Relaxed structures: Fm-3m ThP(100) on Fm-3m Rh(100)

4 cells of ThP(100) on 9 of Rh(100), with [01-1] along [011]; the film is strained by −2.8% and −2.8% in the plane and +0.7% along its normal. The learned potential PET-MAD placed the film on the substrate, for up to three pairs of terminations. DFT then relaxed up to 6 Å on each side of the interface, with the rest of the substrate held and the rest of the film rigid, and the same atoms of each slab alone.

The interface (16 P, 63 Rh and 16 Th atoms), relaxed in r2SCAN+rVV10:
95
Lattice="8.0494 0 0 0 8.0494 0 0 0 35.84" pbc="T T F"
Rh 0.005 2.68 6.714
Rh 2.688 2.68 6.714
Rh 5.371 2.68 6.714
Rh 0.005 5.363 6.714
Rh 2.688 5.363 6.714
Rh 5.371 5.363 6.714
Rh 0.005 8.046 6.714
Rh 2.688 8.046 6.714
Rh 5.371 8.046 6.714
Rh 1.343 1.339 8.522
Rh 4.026 1.339 8.522
Rh 6.71 1.339 8.522
Rh 1.343 4.022 8.522
Rh 4.026 4.022 8.522
Rh 6.71 4.022 8.522
Rh 1.343 6.706 8.522
Rh 4.026 6.706 8.522
Rh 6.71 6.706 8.522
Rh 0.001 0 10.416
Rh 2.684 0 10.416
Rh 5.367 0 10.416
Rh 0.001 2.683 10.416
Rh 2.684 2.683 10.416
Rh 5.367 2.683 10.416
Rh 0.001 5.366 10.416
Rh 2.684 5.366 10.416
Rh 5.367 5.366 10.416
Rh 1.342 1.342 12.31
Rh 4.025 1.342 12.31
Rh 6.708 1.342 12.31
Rh 1.342 4.025 12.31
Rh 4.025 4.025 12.31
Rh 6.708 4.025 12.31
Rh 1.342 6.708 12.31
Rh 4.025 6.708 12.31
Rh 6.708 6.708 12.31
Rh 2.701 0.018 14.211
Rh 5.367 0.013 14.232
Rh 8.032 0.018 14.21
Rh 2.696 2.683 14.232
Rh 5.367 2.683 14.23
Rh 8.036 2.683 14.232
Rh 2.701 5.349 14.211
Rh 8.032 5.349 14.21
Rh 5.367 5.353 14.232
Rh 1.342 6.708 15.966
Rh 1.342 1.362 16.08
Rh 1.342 4.005 16.08
Rh 4.046 6.708 16.08
Rh 6.688 6.708 16.08
Rh 4.047 1.364 16.175
Rh 6.686 1.364 16.175
Rh 4.047 4.003 16.175
Rh 6.686 4.003 16.175
Rh 0.012 5.378 17.9
Rh 2.672 5.378 17.9
Rh 0.012 8.038 17.901
Rh 2.672 8.038 17.901
Rh 0.021 2.683 18.117
Rh 2.665 2.683 18.116
Rh 5.367 5.386 18.117
Rh 5.367 8.03 18.116
Rh 5.368 2.684 18.195
P 1.343 6.708 19.336
P 1.344 2.684 20.22
P 5.368 6.709 20.22
Th 3.408 0.724 20.377
Th 7.329 0.724 20.377
Th 3.408 4.645 20.377
Th 7.329 4.645 20.377
P 5.368 2.685 20.53
P 3.345 0.662 23.276
P 7.394 0.661 23.276
Th 1.345 2.686 23.255
P 3.345 4.71 23.276
P 7.393 4.71 23.276
Th 5.369 6.71 23.255
Th 5.369 2.686 23.364
Th 1.345 6.71 23.372
Th 3.357 0.674 26.203
Th 7.382 0.674 26.203
P 1.345 2.685 26.215
P 5.37 2.685 26.215
Th 3.357 4.698 26.203
Th 7.382 4.698 26.203
P 1.345 6.71 26.215
P 5.37 6.71 26.215
Th 1.348 2.683 29.02
Th 5.372 2.683 29.02
Th 1.348 6.707 29.02
Th 5.372 6.707 29.02
P 3.361 0.67 29.231
P 7.386 0.67 29.231
P 3.361 4.695 29.231
P 7.386 4.695 29.231

The strained slab of Fm-3m ThP(100) alone (16 P and 16 Th atoms), relaxed in r2SCAN+rVV10:
32
Lattice="8.0494 0 0 0 8.0494 0 0 0 22.4" pbc="T T F"
P 1.354 2.691 6.681
P 5.379 2.691 6.681
P 1.354 6.715 6.681
P 5.379 6.715 6.681
Th 3.366 0.678 6.948
Th 7.391 0.678 6.948
Th 3.366 4.703 6.948
Th 7.391 4.703 6.948
P 3.365 0.68 9.739
P 7.39 0.68 9.739
P 3.365 4.704 9.739
P 7.39 4.704 9.739
Th 1.353 2.692 9.767
Th 5.377 2.692 9.767
Th 1.353 6.717 9.767
Th 5.377 6.717 9.767
Th 3.364 0.68 12.657
Th 7.389 0.68 12.657
P 1.352 2.692 12.668
P 5.376 2.692 12.668
Th 3.364 4.705 12.657
Th 7.389 4.705 12.657
P 1.352 6.717 12.668
P 5.376 6.717 12.668
Th 1.354 2.689 15.474
Th 5.379 2.689 15.474
Th 1.354 6.714 15.474
Th 5.379 6.714 15.474
P 3.368 0.677 15.685
P 7.393 0.677 15.685
P 3.368 4.702 15.685
P 7.393 4.702 15.685
